Relaxed point defects in DyAl3C3 (P63/mmc)

Each is one defect in a periodic cell, named by the atoms that it adds and removes. Nearby atoms may have rearranged, and its site needn't be the most stable one. Unless it was free, the lattice is the bulk crystal's, which may come from another functional.

One C vacancy (Al54C53Dy18, charge +4), loosely relaxed in r2SCAN:
125
Lattice="10.2571 0 0 5.1285 8.8829 0 0 0 17.2674" pbc="T T T"
Dy 5.134 2.965 0.013
Dy 3.423 5.922 0.015
Dy 6.838 5.917 0.022
C 3.414 1.975 1.545
C 8.554 4.925 1.527
C 11.965 4.933 1.541
C 6.832 7.907 1.524
C 13.688 7.907 1.546
C 6.853 1.977 1.553
C 5.135 4.94 1.702
C 10.258 7.896 1.7
Al 5.131 1.021 2.339
Al 3.355 3.913 2.346
Al 6.908 3.913 2.344
Al 8.525 6.896 2.336
Al 11.999 6.896 2.339
Al 5.134 6.989 2.343
Al 2.073 0.78 2.434
Al 8.196 0.782 2.438
Al 10.26 4.371 2.437
Al 5.133 4.938 4.077
Al 10.262 7.899 4.137
C 1.726 0.986 4.318
C 5.135 0.99 4.331
C 8.547 0.989 4.323
C 3.434 3.959 4.33
C 6.837 3.958 4.332
C 10.263 3.966 4.32
C 5.135 6.906 4.332
C 8.554 6.915 4.326
C 11.972 6.916 4.33
Al 6.819 2.001 4.543
Al 10.261 1.977 4.481
Al 3.448 2.003 4.553
Al 8.518 4.948 4.571
Al 12.005 4.948 4.564
Al 6.833 7.866 4.569
Al 13.69 7.868 4.553
Al 5.136 0.921 6.33
Al 1.712 0.992 6.344
Al 8.551 0.992 6.346
Al 10.262 3.948 6.346
Al 3.487 3.986 6.329
Al 6.773 3.984 6.329
Al 5.127 6.833 6.327
Al 8.615 6.95 6.329
Al 11.91 6.951 6.331
C 3.427 1.977 6.941
C 6.838 1.974 6.949
C 8.549 4.943 6.937
C 11.973 4.942 6.938
C 6.845 7.893 6.934
C 13.675 7.897 6.943
C 10.261 1.976 6.951
C 5.129 4.935 7.133
C 10.261 7.9 7.111
Dy 1.717 2.966 8.644
Dy 5.134 2.963 8.647
Dy 8.545 2.97 8.644
Dy 6.843 5.928 8.632
Dy 13.68 5.931 8.645
Dy 5.133 8.876 8.642
Dy 10.259 5.939 8.655
Dy 8.559 8.877 8.653
Dy 11.962 8.878 8.657
C 1.701 0.981 10.218
C 5.123 0.979 10.235
C 8.545 0.983 10.203
C 6.837 3.942 10.236
C 10.25 3.941 10.225
C 5.124 6.909 10.233
C 8.54 6.904 10.2
C 11.959 6.905 10.229
C 3.41 3.942 10.265
Al 3.414 1.954 10.933
Al 6.841 1.963 10.938
Al 10.247 1.964 10.934
Al 5.135 4.939 10.929
Al 8.544 4.95 10.938
Al 11.95 4.943 10.935
Al 6.848 7.885 10.939
Al 10.242 7.882 10.947
Al 13.668 7.9 10.94
Al 3.409 3.941 12.806
Al 1.699 0.983 12.902
Al 5.123 0.979 12.903
Al 8.544 0.982 12.946
C 3.409 1.967 12.927
C 6.831 1.967 12.929
C 10.248 1.966 12.931
Al 6.836 3.941 12.88
Al 10.25 3.938 12.886
C 5.119 4.927 12.942
C 8.54 4.926 12.932
C 11.957 4.925 12.929
Al 5.123 6.909 12.892
Al 11.958 6.904 12.927
C 6.829 7.89 12.933
C 10.249 7.889 12.931
C 13.669 7.889 12.932
Al 8.544 6.905 13.005
Al 3.437 1.971 14.909
Al 6.81 1.967 14.915
Al 10.257 1.974 14.925
Al 5.118 4.928 14.936
Al 8.544 4.937 14.92
Al 11.97 4.944 14.912
Al 6.84 7.89 14.922
Al 10.265 7.902 14.917
Al 13.658 7.876 14.919
C 5.124 0.986 15.641
C 8.543 0.984 15.643
C 8.545 6.907 15.601
C 11.965 6.903 15.635
C 1.697 0.99 15.667
C 3.408 3.94 15.695
C 6.84 3.938 15.674
C 10.251 3.93 15.673
C 5.124 6.916 15.675
Dy 1.794 3.012 17.129
Dy 8.469 3.005 17.135
Dy 5.128 8.804 17.137
Dy 3.426 0.003 17.196
Dy 6.844 0.005 17.199
Dy 10.26 5.923 17.197

One C vacancy (Al54C53Dy18, charge +3, atomic moments summing to 0.4 μB), loosely relaxed in r2SCAN:
125
Lattice="10.2571 0 0 5.1285 8.8829 0 0 0 17.2674" pbc="T T T"
Dy 5.132 2.97 0
Dy 3.43 5.923 0.005
Dy 6.835 5.924 0.023
C 8.551 4.93 1.525
C 11.965 4.935 1.543
C 6.832 7.902 1.528
C 3.417 1.974 1.551
C 6.847 1.978 1.556
C 13.685 7.902 1.551
C 5.134 4.939 1.702
C 10.257 7.896 1.696
Al 5.132 1.023 2.336
Al 3.357 3.913 2.338
Al 6.905 3.912 2.338
Al 8.521 6.895 2.335
Al 12 6.895 2.336
Al 5.13 6.986 2.338
Al 2.013 0.815 2.414
Al 8.266 0.824 2.41
Al 10.259 4.305 2.414
Al 5.133 4.938 4.07
Al 10.261 7.899 4.128
C 1.724 0.986 4.321
C 5.135 0.989 4.327
C 8.549 0.989 4.323
C 3.432 3.957 4.325
C 6.837 3.957 4.327
C 10.262 3.964 4.319
C 5.134 6.906 4.327
C 8.554 6.915 4.323
C 11.971 6.916 4.327
Al 3.445 1.997 4.532
Al 6.823 1.995 4.523
Al 10.261 1.977 4.459
Al 11.998 4.948 4.541
Al 13.686 7.874 4.532
Al 8.522 4.946 4.555
Al 6.833 7.871 4.554
Al 5.135 0.924 6.326
Al 1.711 0.996 6.341
Al 8.553 0.993 6.341
Al 10.263 3.945 6.341
Al 3.483 3.984 6.323
Al 6.776 3.981 6.323
Al 5.127 6.838 6.322
Al 8.611 6.948 6.326
Al 11.913 6.948 6.326
C 3.428 1.977 6.946
C 6.836 1.974 6.95
C 8.548 4.942 6.935
C 11.973 4.941 6.941
C 6.844 7.893 6.936
C 13.674 7.895 6.945
C 10.261 1.977 6.966
C 5.129 4.935 7.125
C 10.261 7.899 7.108
Dy 1.717 2.967 8.644
Dy 5.135 2.962 8.645
Dy 8.545 2.968 8.642
Dy 6.844 5.926 8.632
Dy 13.678 5.929 8.642
Dy 5.131 8.879 8.641
Dy 10.259 5.936 8.653
Dy 8.559 8.878 8.652
Dy 11.962 8.881 8.655
C 1.701 0.982 10.22
C 5.123 0.979 10.242
C 8.545 0.984 10.204
C 6.839 3.942 10.241
C 10.25 3.941 10.228
C 5.124 6.91 10.236
C 8.542 6.904 10.201
C 11.96 6.905 10.231
C 3.41 3.941 10.263
Al 3.412 1.955 10.938
Al 6.843 1.962 10.942
Al 10.247 1.963 10.939
Al 5.134 4.939 10.931
Al 11.951 4.942 10.938
Al 8.545 4.951 10.941
Al 6.849 7.886 10.941
Al 10.242 7.882 10.949
Al 13.668 7.902 10.943
Al 3.411 3.941 12.824
Al 1.701 0.983 12.92
Al 5.124 0.98 12.904
C 3.41 1.967 12.933
C 6.832 1.968 12.935
C 10.249 1.967 12.936
Al 6.836 3.941 12.882
Al 10.251 3.939 12.899
C 5.121 4.928 12.942
C 8.541 4.927 12.936
C 11.958 4.926 12.933
Al 5.123 6.908 12.892
Al 11.96 6.905 12.932
C 6.83 7.89 12.936
C 10.25 7.889 12.936
C 13.67 7.89 12.935
Al 8.544 0.983 12.97
Al 8.545 6.905 13.018
Al 3.435 1.969 14.918
Al 6.811 1.968 14.924
Al 10.257 1.975 14.93
Al 5.122 4.929 14.937
Al 8.54 4.934 14.926
Al 11.97 4.944 14.918
Al 6.835 7.886 14.927
Al 10.266 7.903 14.926
Al 13.661 7.874 14.926
C 5.124 0.986 15.646
C 8.544 0.983 15.635
C 8.545 6.906 15.6
C 11.964 6.903 15.635
C 1.699 0.987 15.659
C 3.409 3.939 15.699
C 6.838 3.936 15.682
C 10.253 3.934 15.668
C 5.121 6.912 15.675
Dy 1.778 3 17.138
Dy 3.427 0.002 17.214
Dy 6.842 0.002 17.219
Dy 8.493 2.997 17.151
Dy 10.261 5.93 17.214
Dy 5.134 8.816 17.153

One Dy vacancy (Al54C54Dy17, charge -3), loosely relaxed in r2SCAN:
125
Lattice="10.2571 0 0 5.1285 8.8829 0 0 0 17.2674" pbc="T T T"
Dy 6.912 0.006 0.007
Dy 5.12 2.953 0.031
Dy 3.46 5.983 0.01
Dy 6.806 5.978 0.001
C 8.568 4.95 1.497
C 11.949 4.951 1.496
C 10.262 7.877 1.498
C 3.402 1.966 1.657
C 6.864 1.959 1.662
C 5.129 4.967 1.668
C 10.26 2.056 1.79
C 6.91 7.861 1.788
C 13.609 7.858 1.79
Al 8.633 0.944 2.249
Al 5.133 7.014 2.248
Al 5.128 0.903 2.294
Al 1.641 0.951 2.252
Al 3.342 3.991 2.293
Al 6.917 3.99 2.297
Al 10.258 4.032 2.321
Al 8.619 6.872 2.32
Al 11.902 6.873 2.32
Al 3.409 1.971 4.109
Al 6.859 1.969 4.097
Al 10.262 2 4.055
Al 5.133 4.962 4.078
Al 6.86 7.891 4.056
Al 13.661 7.891 4.06
C 1.714 0.993 4.3
C 5.135 0.994 4.294
C 8.56 0.991 4.298
C 3.427 3.956 4.293
C 6.842 3.954 4.294
C 10.262 3.975 4.324
C 5.135 6.924 4.296
C 8.57 6.906 4.322
C 11.956 6.906 4.322
Al 8.55 4.94 4.563
Al 11.97 4.94 4.559
Al 10.261 7.899 4.555
Al 1.704 0.985 6.28
Al 8.556 0.984 6.282
Al 5.135 1.065 6.304
Al 3.49 3.921 6.303
Al 6.775 3.917 6.305
Al 10.259 3.877 6.309
Al 5.129 6.918 6.282
Al 8.485 6.95 6.308
Al 12.034 6.95 6.309
C 8.533 4.929 6.905
C 11.986 4.928 6.909
C 10.259 7.919 6.91
C 3.437 1.987 7.086
C 6.828 1.989 7.085
C 10.262 1.975 7.089
C 5.133 4.922 7.088
C 6.839 7.903 7.087
C 13.683 7.903 7.084
Dy 3.401 0 8.623
Dy 1.7 2.945 8.619
Dy 8.56 2.94 8.628
Dy 6.823 5.946 8.635
Dy 10.254 5.924 8.593
Dy 13.683 5.943 8.644
Dy 11.984 8.88 8.64
Dy 15.383 8.882 8.632
Dy 5.13 2.963 8.672
C 1.701 0.982 10.176
C 8.543 0.982 10.176
C 10.25 3.962 10.175
C 5.122 6.908 10.176
C 8.555 6.895 10.177
C 11.947 6.897 10.172
C 5.125 0.965 10.351
C 3.397 3.957 10.352
C 6.85 3.956 10.356
Al 3.35 1.935 10.953
Al 6.898 1.936 10.956
Al 10.255 1.966 10.98
Al 5.124 5.006 10.956
Al 8.608 4.967 10.958
Al 11.894 4.967 10.96
Al 10.25 7.817 10.96
Al 6.828 7.901 10.981
Al 13.678 7.898 10.984
Al 5.123 0.984 12.707
Al 3.413 3.944 12.704
Al 6.833 3.945 12.704
C 3.428 1.979 12.94
C 6.813 1.979 12.941
C 5.121 4.91 12.94
C 10.248 1.961 12.966
C 8.542 4.931 12.969
C 11.957 4.929 12.97
C 6.824 7.894 12.965
C 10.248 7.89 12.969
C 13.67 7.891 12.964
Al 1.722 0.995 13.203
Al 8.523 0.993 13.205
Al 10.251 3.923 13.182
Al 5.122 6.885 13.207
Al 8.524 6.916 13.172
Al 11.975 6.914 13.174
Al 3.482 2.01 14.942
Al 6.766 2.013 14.943
Al 5.124 4.853 14.943
Al 10.251 1.872 15.014
Al 8.467 4.893 14.966
Al 12.041 4.89 14.969
Al 6.75 7.939 15.013
Al 13.745 7.936 15.012
Al 10.252 7.984 14.969
C 1.774 1.025 15.471
C 8.475 1.025 15.475
C 5.123 6.829 15.474
C 10.255 3.917 15.595
C 8.519 6.925 15.599
C 11.98 6.918 15.597
C 5.123 1.008 15.764
C 3.433 3.931 15.765
C 6.815 3.936 15.765
Dy 10.262 5.93 17.231
Dy 8.577 2.906 17.263
Dy 11.923 2.898 17.254
Dy 8.473 8.88 17.257

One Al vacancy (Al53C54Dy18, charge -3), loosely relaxed in r2SCAN:
125
Lattice="10.2571 0 0 5.1285 8.8829 0 0 0 17.2674" pbc="T T T"
Dy 3.4 0.012 0.008
Dy 10.259 0.007 0.017
Dy 8.553 2.955 0.019
Dy 11.962 2.955 0.016
Dy 10.259 5.899 0.013
C 3.437 1.974 1.589
C 6.83 1.977 1.569
C 5.136 4.939 1.557
C 8.545 4.949 1.575
C 11.977 4.95 1.576
C 6.848 7.887 1.571
C 13.676 7.887 1.563
C 10.26 7.897 1.729
C 10.26 1.975 1.769
Al 8.487 0.95 2.341
Al 1.767 0.95 2.338
Al 5.142 1.054 2.324
Al 6.835 3.945 2.328
Al 3.432 3.958 2.321
Al 10.259 4.016 2.338
Al 5.127 6.909 2.328
Al 8.495 6.882 2.328
Al 12.033 6.885 2.323
Al 10.259 1.975 4.049
Al 10.262 7.898 4.084
C 1.709 0.997 4.342
C 5.135 0.991 4.322
C 8.56 0.995 4.342
C 10.264 3.944 4.342
C 3.429 3.955 4.325
C 6.845 3.952 4.33
C 5.136 6.916 4.33
C 8.554 6.913 4.323
C 11.973 6.913 4.32
Al 3.419 1.975 4.44
Al 5.137 4.941 4.444
Al 6.848 1.972 4.519
Al 8.557 4.935 4.479
Al 11.967 4.935 4.466
Al 6.843 7.905 4.503
Al 13.679 7.906 4.527
Al 5.12 0.931 6.311
Al 3.397 3.93 6.342
Al 6.871 3.94 6.35
Al 8.6 6.935 6.316
Al 11.914 6.932 6.31
Al 1.647 1.034 6.366
Al 8.628 1.035 6.369
Al 10.26 3.87 6.365
Al 5.136 6.941 6.35
C 6.841 1.969 6.935
C 6.845 7.902 6.948
C 13.671 7.9 6.926
C 3.415 1.975 6.978
C 5.132 4.936 6.986
C 8.556 4.934 6.962
C 11.966 4.929 6.962
C 10.257 7.893 7.065
C 10.261 1.976 7.191
Dy 6.848 0.003 8.617
Dy 5.139 2.95 8.6
Dy 6.854 5.934 8.606
Dy 10.267 5.936 8.627
Dy 13.669 5.939 8.599
Dy 8.564 8.88 8.624
Dy 10.27 0.099 8.92
Dy 8.638 2.931 8.91
Dy 11.92 2.939 8.86
C 5.123 0.982 10.125
C 8.546 6.905 10.129
C 11.964 6.902 10.125
C 3.427 3.952 10.243
C 5.125 6.898 10.247
C 1.863 0.891 10.278
C 8.38 0.888 10.278
C 6.829 3.948 10.257
C 10.253 4.123 10.283
Al 3.52 1.924 10.938
Al 6.729 1.919 10.941
Al 5.126 4.935 10.932
Al 11.975 5.045 10.939
Al 8.539 5.052 10.947
Al 6.935 7.824 10.947
Al 13.578 7.824 10.943
Al 10.255 7.892 10.952
Al 1.581 1.057 12.469
Al 8.669 1.054 12.472
Al 10.255 3.796 12.468
C 3.394 1.952 12.918
C 6.854 1.951 12.921
Al 3.399 3.934 12.878
Al 6.855 3.932 12.862
C 5.124 4.928 12.927
C 8.567 4.918 12.924
C 11.939 4.918 12.919
Al 5.126 6.927 12.889
C 6.836 7.917 12.923
C 10.251 7.888 12.941
C 13.667 7.915 12.921
C 10.252 1.967 13.036
Al 5.126 0.989 13.166
Al 8.536 6.899 13.175
Al 11.97 6.9 13.169
Al 3.319 1.961 14.912
Al 6.932 1.964 14.914
Al 10.254 1.969 14.948
Al 8.6 4.849 14.919
Al 5.132 4.932 14.912
Al 11.907 4.85 14.914
Al 6.795 7.982 14.918
Al 13.715 7.981 14.914
Al 10.252 7.89 14.956
C 5.126 0.984 15.544
C 8.541 6.904 15.54
C 11.966 6.905 15.541
C 3.401 3.933 15.649
C 5.124 6.923 15.641
C 6.85 3.932 15.654
C 1.703 0.984 15.8
C 8.546 0.983 15.798
C 10.253 3.938 15.803
Dy 5.134 2.966 17.215
Dy 3.428 5.922 17.219
Dy 6.839 5.924 17.235
Dy 6.856 0.011 17.256

One Al vacancy (Al53C54Dy18, charge -2, atomic moments summing to 0.6 μB), loosely relaxed in r2SCAN:
125
Lattice="10.2571 0 0 5.1285 8.8829 0 0 0 17.2674" pbc="T T T"
Dy 3.402 0.01 0.01
Dy 10.256 0.004 0.018
Dy 8.551 2.957 0.019
Dy 11.963 2.957 0.02
Dy 10.258 5.899 0.014
C 5.136 4.941 1.537
C 3.439 1.977 1.588
C 6.829 1.98 1.574
C 8.545 4.951 1.577
C 11.98 4.951 1.573
C 6.849 7.885 1.574
C 13.678 7.884 1.573
C 10.262 7.897 1.736
C 10.261 1.975 1.758
Al 1.766 0.952 2.332
Al 8.491 0.954 2.331
Al 5.141 1.054 2.322
Al 3.438 3.963 2.322
Al 6.831 3.954 2.325
Al 10.261 4.015 2.332
Al 5.133 6.9 2.323
Al 8.498 6.882 2.326
Al 12.031 6.882 2.322
Al 10.261 1.977 4.041
Al 10.265 7.9 4.065
C 1.711 0.998 4.334
C 5.137 0.993 4.321
C 8.561 0.996 4.333
C 10.266 3.945 4.334
C 3.43 3.956 4.322
C 6.847 3.955 4.326
C 5.139 6.914 4.325
C 8.557 6.916 4.324
C 11.975 6.915 4.321
Al 3.421 1.977 4.42
Al 6.849 1.975 4.475
Al 5.136 4.939 4.486
Al 8.559 4.936 4.459
Al 11.968 4.936 4.457
Al 6.845 7.907 4.471
Al 13.683 7.906 4.469
Al 5.122 0.946 6.307
Al 3.386 3.924 6.338
Al 6.875 3.937 6.34
Al 5.136 6.942 6.338
Al 8.599 6.933 6.311
Al 11.925 6.929 6.307
Al 1.656 1.039 6.351
Al 8.62 1.03 6.35
Al 10.266 3.874 6.353
C 3.415 1.974 6.982
C 6.851 1.974 6.957
C 5.133 4.936 6.958
C 8.564 4.935 6.97
C 11.963 4.933 6.964
C 6.848 7.911 6.965
C 13.683 7.907 6.959
C 10.269 7.906 7.08
C 10.26 1.975 7.178
Dy 5.132 2.96 8.595
Dy 6.854 5.931 8.609
Dy 10.26 5.934 8.63
Dy 13.675 5.926 8.597
Dy 8.557 8.874 8.618
Dy 11.956 8.871 8.586
Dy 10.274 0.056 8.827
Dy 8.615 2.949 8.843
Dy 11.912 2.934 8.855
C 5.14 0.981 10.15
C 8.54 6.905 10.129
C 11.972 6.918 10.144
C 3.43 3.953 10.212
C 6.828 3.954 10.225
C 5.128 6.891 10.208
C 1.862 0.891 10.283
C 8.376 0.883 10.302
C 10.254 4.124 10.278
Al 5.125 4.936 10.944
Al 8.526 5.043 10.946
Al 12 5.035 10.948
Al 6.91 7.814 10.947
Al 3.524 1.958 10.951
Al 6.73 1.979 10.965
Al 13.63 7.794 10.964
Al 10.254 7.891 10.957
Al 1.586 1.046 12.477
Al 8.636 1.032 12.538
Al 10.251 3.801 12.467
C 3.39 1.954 12.925
C 6.845 1.957 12.937
C 5.122 4.927 12.939
C 8.567 4.918 12.923
C 11.936 4.913 12.923
C 6.835 7.913 12.924
C 10.25 7.888 12.941
C 13.666 7.903 12.937
C 10.244 1.961 13.021
Al 3.398 3.934 12.977
Al 6.854 3.94 12.957
Al 5.13 6.921 13.003
Al 5.119 0.985 13.16
Al 8.537 6.899 13.162
Al 11.962 6.896 13.163
Al 3.32 1.947 14.92
Al 6.923 1.954 14.93
Al 10.251 1.968 14.946
Al 5.131 4.928 14.928
Al 8.612 4.858 14.92
Al 11.893 4.858 14.92
Al 6.811 7.987 14.921
Al 13.697 7.978 14.931
Al 10.25 7.889 14.955
C 8.543 6.905 15.546
C 5.124 0.981 15.553
C 3.398 3.933 15.619
C 6.852 3.933 15.628
C 5.126 6.925 15.608
C 11.96 6.905 15.551
C 1.7 0.984 15.8
C 8.545 0.983 15.802
C 10.252 3.935 15.802
Dy 5.13 2.966 17.223
Dy 3.425 5.92 17.224
Dy 6.843 5.923 17.234
Dy 6.853 0.009 17.261

One interstitial C atom (Al54C55Dy18, charge +2), loosely relaxed in r2SCAN:
127
Lattice="10.2571 0 0 5.1285 8.8829 0 0 0 17.2674" pbc="T T T"
Dy 8.529 2.982 0.05
Dy 6.835 5.921 0.045
Dy 10.248 5.954 0.004
Dy 13.684 5.955 0.001
Dy 5.144 2.985 0.051
Dy 8.575 8.88 0.1
Dy 15.354 8.876 0.106
Dy 11.967 3.138 0.269
C 5.148 4.968 1.593
C 8.543 4.967 1.594
C 6.844 7.92 1.618
C 10.257 7.924 1.57
C 13.69 7.925 1.579
C 3.432 2.006 1.725
C 6.848 1.995 1.72
C 10.261 2 1.665
C 11.971 5.002 1.792
Al 5.147 0.964 2.35
Al 1.7 0.982 2.362
Al 8.558 0.977 2.352
Al 3.522 4.018 2.387
Al 6.843 4.026 2.369
Al 10.164 4.001 2.392
Al 5.129 6.908 2.371
Al 8.562 6.91 2.373
Al 11.968 7 2.359
Al 11.975 4.963 4.132
Al 3.429 1.995 4.199
Al 6.845 1.994 4.169
C 5.138 1.005 4.344
C 8.559 1.008 4.346
Al 10.267 1.994 4.325
C 1.722 1.008 4.351
C 3.429 3.973 4.36
C 6.848 3.966 4.356
C 10.267 3.973 4.363
C 5.14 6.93 4.36
C 8.558 6.929 4.361
C 11.977 6.939 4.355
Al 6.847 7.916 4.396
Al 5.14 4.95 4.53
Al 8.551 4.951 4.529
Al 10.265 7.916 4.506
Al 13.685 7.916 4.474
Al 1.731 1.02 6.34
Al 5.13 1.044 6.331
Al 8.537 1.031 6.332
Al 3.373 3.933 6.342
Al 6.844 3.895 6.34
Al 10.314 3.95 6.348
Al 11.975 6.859 6.344
Al 5.142 6.932 6.353
Al 8.542 6.93 6.356
C 5.133 4.935 6.985
C 8.555 4.935 6.987
C 10.262 7.905 6.998
C 13.683 7.903 7.012
C 3.418 1.981 7.116
C 6.842 1.978 7.116
C 10.27 1.981 7.074
C 11.974 4.925 7.144
C 6.845 7.911 7.052
Dy 5.118 2.946 8.637
Dy 8.552 2.945 8.633
Dy 3.422 5.907 8.643
Dy 6.835 5.898 8.618
Dy 8.555 8.878 8.642
Dy 11.961 8.876 8.617
Dy 15.376 8.876 8.631
Dy 1.71 2.955 8.67
Dy 10.252 5.907 8.653
C 11.963 6.9 10.139
C 6.836 3.931 10.151
C 1.705 0.951 10.276
C 5.13 0.974 10.309
C 8.54 0.974 10.302
C 5.108 6.874 10.309
C 8.564 6.872 10.312
C 3.416 3.93 10.357
C 10.253 3.933 10.355
Al 10.264 1.93 10.949
Al 5.184 4.862 10.945
Al 8.483 4.863 10.946
Al 6.832 7.86 10.897
Al 10.33 7.867 10.945
Al 13.599 7.869 10.941
Al 3.403 1.932 10.95
Al 6.835 2.013 10.951
Al 11.965 5.002 10.961
Al 3.398 3.938 12.722
Al 10.267 3.939 12.717
Al 5.089 6.863 12.671
Al 8.576 6.864 12.671
Al 5.131 0.958 12.798
Al 8.531 0.957 12.803
Al 1.703 0.893 12.872
C 5.113 4.9 12.946
C 8.546 4.898 12.948
C 6.832 7.778 12.855
C 10.252 7.871 12.943
C 13.667 7.871 12.941
C 3.398 1.94 12.968
C 10.259 1.942 12.964
C 6.829 1.955 12.952
C 11.958 4.924 12.959
Al 6.83 3.93 13.173
Al 11.962 6.895 13.215
Al 6.824 7.456 14.785
Al 3.622 2.139 14.915
Al 10.046 2.135 14.91
Al 5.065 4.945 14.948
Al 8.596 4.943 14.946
Al 10.177 7.922 14.94
Al 13.754 7.919 14.938
Al 6.834 1.922 14.953
Al 11.968 4.857 14.962
C 1.676 0.434 15.247
C 6.835 3.937 15.569
C 11.965 6.919 15.561
C 5.108 1 15.72
C 8.56 1.001 15.716
C 5.123 6.867 15.731
C 8.545 6.88 15.735
C 3.423 3.963 15.757
C 10.252 3.964 15.766
C 1.73 1.452 15.968
Dy 6.838 0.001 17.247

One interstitial C atom (Al54C55Dy18, charge +4), loosely relaxed in r2SCAN:
127
Lattice="10.2571 0 0 5.1285 8.8829 0 0 0 17.2674" pbc="T T T"
Dy 5.133 2.96 0.047
C 10.259 1.493 1.572
C 3.436 1.984 1.601
C 6.826 1.984 1.586
C 5.13 4.92 1.575
C 8.539 4.934 1.579
C 11.976 4.941 1.591
C 10.265 7.904 1.597
C 6.436 8.127 1.575
C 14.039 8.105 1.6
C 15.361 8.859 1.715
Al 5.132 1.003 2.371
Al 1.847 1.066 2.397
Al 8.399 1.076 2.41
Al 3.432 3.946 2.371
Al 6.829 3.945 2.374
Al 10.256 4.19 2.427
Al 5.13 6.729 2.414
Al 8.737 6.8 2.424
Al 11.821 6.825 2.414
C 10.264 3.957 4.343
C 8.553 6.917 4.343
C 11.981 6.92 4.342
C 1.732 1.003 4.355
C 5.135 1 4.366
C 8.536 1.008 4.361
C 3.432 3.951 4.365
C 6.838 3.951 4.367
C 5.138 6.892 4.362
Al 3.441 1.989 4.484
Al 6.823 1.99 4.522
Al 10.261 1.968 4.493
Al 5.133 4.916 4.538
Al 11.997 4.931 4.538
Al 6.831 7.906 4.497
Al 10.266 7.926 4.527
Al 13.696 7.909 4.494
Al 8.527 4.927 4.567
Al 1.727 1 6.35
Al 5.127 1.003 6.37
Al 8.542 0.997 6.354
Al 3.429 3.938 6.371
Al 6.83 3.942 6.376
Al 10.267 3.941 6.355
Al 5.132 6.904 6.355
Al 8.546 6.925 6.354
Al 11.981 6.923 6.351
C 3.424 1.979 7.03
C 6.836 1.979 7.018
C 10.261 1.981 6.975
C 5.13 4.932 7.008
C 8.555 4.94 6.961
C 11.965 4.942 6.967
C 6.845 7.898 6.973
C 10.261 7.893 6.972
C 13.679 7.899 6.973
Dy 0.002 0.003 8.627
Dy 8.556 2.952 8.65
Dy 10.266 5.93 8.649
Dy 3.414 0.012 8.655
Dy 6.852 0.009 8.656
Dy 1.715 2.956 8.654
Dy 5.133 2.967 8.689
Dy 3.431 5.933 8.655
Dy 6.832 5.936 8.651
C 1.698 0.98 10.143
C 8.549 0.979 10.148
C 5.122 6.912 10.149
C 5.125 0.982 10.246
C 3.413 3.947 10.248
C 6.835 3.946 10.244
C 10.251 3.942 10.275
C 8.539 6.906 10.27
C 11.966 6.907 10.263
Al 3.376 1.95 10.945
Al 10.255 1.914 10.935
Al 6.873 1.952 10.943
Al 8.527 4.923 10.918
Al 11.977 4.927 10.919
Al 5.127 4.976 10.943
Al 6.786 7.924 10.934
Al 10.255 7.909 10.918
Al 13.717 7.92 10.934
Al 10.252 3.953 12.72
Al 8.55 6.9 12.726
Al 11.954 6.901 12.746
Al 5.124 0.982 12.824
Al 3.413 3.945 12.826
Al 6.835 3.945 12.838
C 3.418 1.972 12.926
C 6.826 1.971 12.927
C 10.25 1.979 12.905
C 5.121 4.924 12.928
C 8.542 4.93 12.919
C 11.958 4.93 12.918
C 6.84 7.886 12.904
C 10.25 7.889 12.917
C 13.661 7.886 12.905
Al 1.707 0.985 13.128
Al 8.541 0.984 13.11
Al 5.123 6.904 13.104
Al 3.476 2.007 14.918
Al 6.771 2.008 14.919
Al 10.248 2.136 14.854
Al 5.126 4.861 14.92
Al 8.549 4.936 14.911
Al 11.961 4.934 14.91
Al 6.971 7.807 14.854
Al 13.54 7.816 14.86
Al 10.252 7.89 14.908
C 1.734 1 15.477
C 8.509 0.999 15.491
C 5.121 6.871 15.494
C 5.119 0.978 15.702
C 3.409 3.943 15.705
C 6.838 3.946 15.696
C 10.254 3.957 15.717
C 8.555 6.901 15.711
C 11.948 6.899 15.702
Dy 0.012 0.013 16.679
Dy 3.44 0.022 17.227
Dy 6.831 0.034 17.229
Dy 1.736 2.97 17.228
Dy 8.52 2.967 17.235
Dy 3.441 5.907 17.233
Dy 6.83 5.9 17.237
Dy 10.264 5.931 17.192
